Relaxed structures: GaAs/In0.4375Ga0.5625P on GaAs(110)

Each layer is strained to the substrate's lattice, and an alloy is one quasirandom cell.

A superlattice of the two layers (As32Ga50In14P32), relaxed in r2SCAN:
128
Lattice="7.9917 0 0 0 11.302 0 0 0 31.8787" pbc="T T T"
Ga 4.009 0.079 0.95
Ga 7.974 0.077 0.943
Ga 4.012 5.684 0.91
Ga 7.971 5.681 0.942
As 5.992 4.24 0.951
As 1.995 4.274 0.954
As 5.991 9.923 0.95
As 1.997 10 1.059
As 3.995 7.103 2.927
As 7.99 7.107 2.941
As 4.001 1.466 2.964
As 7.985 1.467 2.959
Ga 1.998 2.88 2.963
Ga 5.992 2.878 2.977
Ga 1.998 8.526 2.997
Ga 5.992 8.525 2.957
Ga 0.001 5.703 4.946
Ga 3.994 5.703 4.945
Ga 0 0.042 4.952
Ga 3.995 0.041 4.952
As 1.997 4.289 4.959
As 5.994 4.295 4.966
As 1.998 9.929 4.992
As 5.993 9.93 4.959
As -0.001 1.46 6.948
As 3.997 1.461 6.944
As 0 7.109 6.948
Ga 1.999 2.872 6.953
Ga 5.993 2.875 6.962
As 3.996 7.105 6.958
Ga 1.999 8.518 6.983
Ga 5.993 8.518 6.957
Ga 3.998 0.047 8.937
Ga 7.991 0.045 8.945
Ga 7.991 5.694 8.941
As 1.998 4.283 8.954
As 5.995 4.278 8.972
Ga 3.998 5.695 8.965
As 2 9.939 8.97
As 5.993 9.936 8.952
As 0.001 1.447 10.949
As 3.997 1.457 10.931
Ga 1.997 2.865 10.949
As 0 7.117 10.927
Ga 5.996 2.865 10.979
As 3.998 7.117 10.966
Ga 1.998 8.527 10.967
Ga 5.995 8.529 10.957
Ga 3.997 0.04 12.917
As 1.999 4.299 12.932
Ga 0.001 5.701 12.913
Ga 0.002 0.042 12.955
As 5.995 4.297 12.974
Ga 3.997 5.699 12.965
As 2.007 9.924 12.977
As 5.989 9.929 12.968
As 0.002 1.527 14.901
As 3.998 1.491 14.867
Ga 2.019 2.903 14.936
As 0 7.118 14.888
Ga 5.977 2.898 14.99
As 4.004 7.03 15.022
Ga 2.021 8.483 14.966
Ga 5.977 8.48 14.951
P 2.092 4.183 16.908
P 5.995 9.744 16.916
P 1.998 9.782 16.91
P 5.901 4.107 17.034
Ga 4.012 5.55 17.024
In 7.973 5.571 16.993
In 4.015 11.278 16.987
In 7.974 11.279 16.997
In 2.009 2.8 19.04
Ga 5.976 2.793 19.044
P 3.995 6.825 19.037
In 2.019 8.404 19.02
P 4.098 1.369 19.1
P 7.885 1.394 19.093
P 0.002 6.911 19.128
In 5.973 8.399 19.057
Ga 4.025 0.02 21.025
Ga 7.953 0.028 21.026
P 5.992 4.184 20.989
Ga 4.027 5.547 21.028
Ga 7.954 5.555 21.034
P 2.004 10.055 20.956
P 1.994 4.295 21.089
P 5.977 9.938 21.093
P 0.001 1.501 22.891
P 3.995 1.478 22.878
Ga 2.014 2.816 22.92
Ga 5.979 2.8 22.925
P 7.886 7.019 22.873
In 2.019 8.407 22.89
Ga 5.977 8.403 22.915
P 4.104 6.933 22.956
P 2.095 4.169 24.85
In 4.032 -0.001 24.941
Ga 4.036 5.53 24.912
In 7.963 5.555 24.942
P 5.992 9.722 24.855
In 7.954 11.299 24.935
P 5.908 4.063 24.951
P 1.998 9.835 24.952
P 3.999 6.803 26.939
P 7.884 1.404 27.045
In 2.015 2.806 26.993
Ga 5.978 2.797 26.984
In 2.026 8.395 27.004
In 5.972 8.39 27.001
P 4.106 1.373 27.073
P 0.004 6.896 27.088
P 5.994 4.175 28.923
Ga 4.03 5.546 28.948
P 2.002 10.064 28.916
Ga 4.029 0.021 29.004
Ga 7.955 0.025 28.972
Ga 7.955 5.55 29.009
P 5.988 9.939 29.025
P 1.997 4.282 29.053
Ga 5.994 2.777 30.846
P 4.094 7.009 30.823
P 3.995 1.449 30.896
P 7.99 1.441 30.88
Ga 1.997 2.787 30.878
P 7.889 7.008 30.872
In 1.994 8.443 30.855
Ga 5.993 8.439 30.863
